Relaxed structures from a DFT study of atomic H adsorbed on Ni-terminated δ-Ni2Si(100) (axes b < a < c)

They can include metastable forms and reference structures, such as a clean host or a free molecule. Learned potentials proposed many of the starting structures, and made any amorphous part.

A slab (HNi48Si24), relaxed in rev-vdW-DF2 with the first 32 atoms held:
73
Lattice="10.2355 0 0 -0.551 10.2207 0 0 0 20" pbc="T T F"
Ni 0.311 1.679 6
Ni 7.85 4.234 6
Ni 5.154 6.789 6
Ni 2.457 9.344 6
Ni 4.737 0.949 6.646
Ni 2.041 3.504 6.646
Ni 9.58 6.059 6.646
Ni 6.883 8.614 6.646
Si 9.008 0.055 6.872
Si 6.311 2.61 6.872
Si 3.615 5.165 6.872
Si 0.918 7.72 6.872
Si 2.542 1.332 7.232
Si -0.155 3.887 7.232
Si 7.384 6.443 7.232
Si 4.687 8.998 7.232
Ni 8.507 2.226 7.459
Ni 5.81 4.782 7.459
Ni 3.114 7.337 7.459
Ni 0.417 9.892 7.459
Ni 6.777 0.401 8.104
Ni 4.081 2.956 8.104
Ni 1.384 5.511 8.104
Ni 8.923 8.067 8.104
Ni 0.762 2.154 8.508
Ni 8.3 4.709 8.508
Ni 5.604 7.264 8.508
Ni 2.907 9.819 8.508
Ni 9.268 0.329 9.154
Ni 6.571 2.884 9.154
Ni 3.874 5.439 9.154
Ni 1.178 7.994 9.154
Si 4.99 1.226 9.371
Si 2.304 3.771 9.371
Si 9.843 6.337 9.354
Si 7.147 8.892 9.354
Si 8.724 2.466 9.787
Si 6.04 5.024 9.79
Si 3.341 7.566 9.787
Si 0.643 10.131 9.793
Ni 0.078 4.137 9.927
Ni 7.627 6.699 9.926
Ni 4.924 9.243 9.927
Ni 2.768 1.571 9.97
Ni 7.174 0.846 10.539
Ni 4.499 3.397 10.533
Ni 1.807 5.932 10.54
Ni 9.367 8.535 10.573
Ni 0.337 1.726 10.992
Ni 7.885 4.272 11.045
Ni 5.19 6.826 11.045
Ni 2.503 9.372 10.992
Ni 4.701 0.908 11.609
Ni 2.002 3.465 11.609
Ni 9.553 6.029 11.584
Ni 6.855 8.586 11.584
Ni 8.479 2.185 12.203
Ni 5.779 4.748 12.215
Ni 3.074 7.306 12.203
Si 2.532 1.322 12.332
Si 6.246 2.532 12.302
Si -0.176 3.857 12.264
Si 3.541 5.095 12.302
Si 7.363 6.42 12.256
Si 0.836 7.651 12.29
Si 4.658 8.975 12.264
Ni 0.397 9.871 12.264
Si 8.392 10.19 12.29
Ni 6.745 0.351 12.906
Ni 4.059 2.934 12.9
Ni 1.336 5.477 12.906
Ni 8.869 8.01 12.929
H 1.684 0.427 13.484

A slab (HNi48Si24), relaxed in rev-vdW-DF2 with the first 32 atoms held:
73
Lattice="10.2355 0 0 -0.551 10.2207 0 0 0 20" pbc="T T F"
Ni 0.311 1.679 6
Ni 7.85 4.234 6
Ni 5.154 6.789 6
Ni 2.457 9.344 6
Ni 4.737 0.949 6.646
Ni 2.041 3.504 6.646
Ni 9.58 6.059 6.646
Ni 6.883 8.614 6.646
Si 9.008 0.055 6.872
Si 6.311 2.61 6.872
Si 3.615 5.165 6.872
Si 0.918 7.72 6.872
Si 2.542 1.332 7.232
Si -0.155 3.887 7.232
Si 7.384 6.443 7.232
Si 4.687 8.998 7.232
Ni 8.507 2.226 7.459
Ni 5.81 4.782 7.459
Ni 3.114 7.337 7.459
Ni 0.417 9.892 7.459
Ni 6.777 0.401 8.104
Ni 4.081 2.956 8.104
Ni 1.384 5.511 8.104
Ni 8.923 8.067 8.104
Ni 0.762 2.154 8.508
Ni 8.3 4.709 8.508
Ni 5.604 7.264 8.508
Ni 2.907 9.819 8.508
Ni 9.268 0.329 9.154
Ni 6.571 2.884 9.154
Ni 3.874 5.439 9.154
Ni 1.178 7.994 9.154
Si 5 1.219 9.349
Si 2.301 3.775 9.342
Si 9.836 6.334 9.341
Si 7.139 8.891 9.35
Si 8.734 2.466 9.788
Si 6.043 5.024 9.787
Si 3.348 7.584 9.774
Si 0.646 10.137 9.787
Ni 2.777 1.577 9.935
Ni 0.084 4.139 9.916
Ni 7.616 6.691 9.935
Ni 4.922 9.245 9.935
Ni 7.2 0.847 10.546
Ni 4.514 3.382 10.53
Ni 1.827 5.979 10.531
Ni 9.324 8.523 10.53
Ni 0.357 1.739 11.039
Ni 7.908 4.283 11.04
Ni 5.126 6.815 11.068
Ni 2.485 9.318 11.068
Ni 4.697 0.906 11.578
Ni 2.014 3.503 11.578
Ni 9.58 6.032 11.577
Ni 6.842 8.571 11.578
Ni 8.487 2.205 12.215
Ni 5.806 4.735 12.201
Si 3.573 5.092 12.167
Si 0.846 7.675 12.172
Ni 0.371 9.885 12.201
Si 2.518 1.319 12.263
Si 6.24 2.514 12.267
Si -0.152 3.89 12.256
Si 7.372 6.418 12.263
Si 4.651 8.96 12.273
Si 8.364 10.198 12.268
Ni 3.068 7.292 12.415
Ni 6.725 0.346 12.901
Ni 4.042 2.922 12.884
Ni 8.89 8.025 12.885
Ni 1.396 5.527 12.96
H 2.391 6.602 13.741

A slab (HNi48Si24), relaxed in rev-vdW-DF2 with the first 32 atoms held:
73
Lattice="10.2355 0 0 -0.551 10.2207 0 0 0 20" pbc="T T F"
Ni 0.311 1.679 6
Ni 7.85 4.234 6
Ni 5.154 6.789 6
Ni 2.457 9.344 6
Ni 4.737 0.949 6.646
Ni 2.041 3.504 6.646
Ni 9.58 6.059 6.646
Ni 6.883 8.614 6.646
Si 9.008 0.055 6.872
Si 6.311 2.61 6.872
Si 3.615 5.165 6.872
Si 0.918 7.72 6.872
Si 2.542 1.332 7.232
Si -0.155 3.887 7.232
Si 7.384 6.443 7.232
Si 4.687 8.998 7.232
Ni 8.507 2.226 7.459
Ni 5.81 4.782 7.459
Ni 3.114 7.337 7.459
Ni 0.417 9.892 7.459
Ni 6.777 0.401 8.104
Ni 4.081 2.956 8.104
Ni 1.384 5.511 8.104
Ni 8.923 8.067 8.104
Ni 0.762 2.154 8.508
Ni 8.3 4.709 8.508
Ni 5.604 7.264 8.508
Ni 2.907 9.819 8.508
Ni 9.268 0.329 9.154
Ni 6.571 2.884 9.154
Ni 3.874 5.439 9.154
Ni 1.178 7.994 9.154
Si 4.994 1.226 9.346
Si 2.304 3.775 9.346
Si 9.839 6.329 9.32
Si 7.139 8.888 9.319
Si 8.728 2.469 9.792
Si 6.034 5.018 9.784
Si 3.344 7.57 9.792
Si 0.64 10.127 9.789
Ni 2.772 1.575 9.929
Ni 0.082 4.128 9.915
Ni 7.621 6.693 9.929
Ni 4.915 9.247 9.915
Ni 7.186 0.845 10.535
Ni 4.495 3.394 10.541
Ni 1.805 5.944 10.535
Ni 9.334 8.501 10.543
Ni 0.333 1.705 11.051
Ni 7.89 4.287 11.057
Ni 5.205 6.832 11.057
Ni 2.482 9.368 11.051
Ni 9.571 6.044 11.537
Ni 6.869 8.605 11.537
Ni 4.704 0.912 11.575
Ni 2.006 3.468 11.575
Ni 8.461 2.202 12.216
Si -0.184 3.869 12.242
Ni 5.773 4.742 12.214
Ni 3.092 7.289 12.216
Si 0.858 7.644 12.24
Si 4.671 8.968 12.242
Ni 0.37 9.842 12.221
Si 8.384 10.212 12.24
Si 2.507 1.296 12.255
Si 6.224 2.527 12.283
Si 3.537 5.073 12.283
Si 7.353 6.41 12.251
Ni 6.737 0.351 12.893
Ni 4.025 2.897 12.9
Ni 1.336 5.468 12.893
Ni 8.859 7.999 12.93
H 7.908 6.996 13.755

A slab (HNi48Si24), relaxed in rev-vdW-DF2 with the first 32 atoms held:
73
Lattice="10.2355 0 0 -0.551 10.2207 0 0 0 20" pbc="T T F"
Ni 0.311 1.679 6
Ni 7.85 4.234 6
Ni 5.154 6.789 6
Ni 2.457 9.344 6
Ni 4.737 0.949 6.646
Ni 2.041 3.504 6.646
Ni 9.58 6.059 6.646
Ni 6.883 8.614 6.646
Si 9.008 0.055 6.872
Si 6.311 2.61 6.872
Si 3.615 5.165 6.872
Si 0.918 7.72 6.872
Si 2.542 1.332 7.232
Si -0.155 3.887 7.232
Si 7.384 6.443 7.232
Si 4.687 8.998 7.232
Ni 8.507 2.226 7.459
Ni 5.81 4.782 7.459
Ni 3.114 7.337 7.459
Ni 0.417 9.892 7.459
Ni 6.777 0.401 8.104
Ni 4.081 2.956 8.104
Ni 1.384 5.511 8.104
Ni 8.923 8.067 8.104
Ni 0.762 2.154 8.508
Ni 8.3 4.709 8.508
Ni 5.604 7.264 8.508
Ni 2.907 9.819 8.508
Ni 9.268 0.329 9.154
Ni 6.571 2.884 9.154
Ni 3.874 5.439 9.154
Ni 1.178 7.994 9.154
Si 2.303 3.781 9.347
Si 7.141 8.886 9.328
Si 4.997 1.223 9.366
Si 9.84 6.333 9.366
Si 8.735 2.474 9.777
Si 6.034 5.012 9.792
Si 3.331 7.573 9.792
Si 0.652 10.133 9.777
Ni 2.78 1.582 9.934
Ni 0.082 4.138 9.934
Ni 7.611 6.691 9.929
Ni 4.923 9.238 9.929
Ni 7.186 0.861 10.534
Ni 4.502 3.387 10.544
Ni 1.792 5.955 10.544
Ni 9.36 8.499 10.534
Ni 0.36 1.73 11.043
Ni 7.903 4.285 11.024
Ni 2.505 9.4 11.024
Ni 5.146 6.781 11.069
Ni 6.824 8.553 11.55
Ni 4.738 0.911 11.614
Ni 2.031 3.494 11.575
Ni 9.542 6.058 11.614
Si 9.017 0.064 11.988
Ni 8.464 2.229 12.213
Ni 5.798 4.697 12.229
Si 7.349 6.374 12.238
Ni 3.03 7.32 12.229
Si 4.621 8.959 12.238
Ni 0.422 9.85 12.213
Si 2.531 1.324 12.262
Si -0.162 3.877 12.262
Si 3.565 5.113 12.283
Si 6.232 2.472 12.365
Si 0.785 7.634 12.365
Ni 6.832 0.237 12.905
Ni 4.032 2.925 12.916
Ni 1.356 5.461 12.916
Ni 8.756 8.112 12.905
H 7.187 8.935 13.241

A slab (HNi48Si24), relaxed in rev-vdW-DF2 with the first 32 atoms held:
73
Lattice="10.2355 0 0 -0.551 10.2207 0 0 0 20" pbc="T T F"
Ni 0.311 1.679 6
Ni 7.85 4.234 6
Ni 5.154 6.789 6
Ni 2.457 9.344 6
Ni 4.737 0.949 6.646
Ni 2.041 3.504 6.646
Ni 9.58 6.059 6.646
Ni 6.883 8.614 6.646
Si 9.008 0.055 6.872
Si 6.311 2.61 6.872
Si 3.615 5.165 6.872
Si 0.918 7.72 6.872
Si 2.542 1.332 7.232
Si -0.155 3.887 7.232
Si 7.384 6.443 7.232
Si 4.687 8.998 7.232
Ni 8.507 2.226 7.459
Ni 5.81 4.782 7.459
Ni 3.114 7.337 7.459
Ni 0.417 9.892 7.459
Ni 6.777 0.401 8.104
Ni 4.081 2.956 8.104
Ni 1.384 5.511 8.104
Ni 8.923 8.067 8.104
Ni 0.762 2.154 8.508
Ni 8.3 4.709 8.508
Ni 5.604 7.264 8.508
Ni 2.907 9.819 8.508
Ni 9.268 0.329 9.154
Ni 6.571 2.884 9.154
Ni 3.874 5.439 9.154
Ni 1.178 7.994 9.154
Si 2.299 3.782 9.326
Si 7.147 8.887 9.326
Si 4.997 1.223 9.358
Si 9.847 6.341 9.408
Si 8.737 2.462 9.793
Si 6.033 5.024 9.793
Si 3.314 7.577 9.794
Si 0.646 10.105 9.794
Ni 2.772 1.584 9.917
Ni 0.074 4.128 9.936
Ni 7.612 6.684 9.936
Ni 4.927 9.241 9.917
Ni 7.191 0.847 10.533
Ni 4.504 3.393 10.533
Ni 1.8 5.93 10.539
Ni 9.318 8.505 10.539
Ni 7.891 4.277 11.035
Ni 2.57 9.463 10.977
Ni 0.354 1.632 11.084
Ni 5.104 6.83 11.084
Ni 2.02 3.471 11.54
Ni 6.851 8.592 11.54
Ni 4.747 0.959 11.6
Ni 9.545 6.023 11.645
Si 2.52 1.335 12.248
Ni 8.467 2.195 12.205
Ni 5.781 4.74 12.205
Si 3.553 5.157 12.211
Ni 2.942 7.387 12.249
Si 4.692 8.977 12.248
Ni 0.477 9.724 12.249
Si 8.452 10.213 12.211
Si 6.24 2.534 12.345
Si -0.161 3.822 12.254
Si 7.319 6.433 12.254
H 1.973 8.834 12.425
Si 0.672 7.461 12.791
Ni 6.786 0.338 12.898
Ni 4.017 2.961 12.898
Ni 1.388 5.373 12.94
Ni 8.785 8.063 12.939
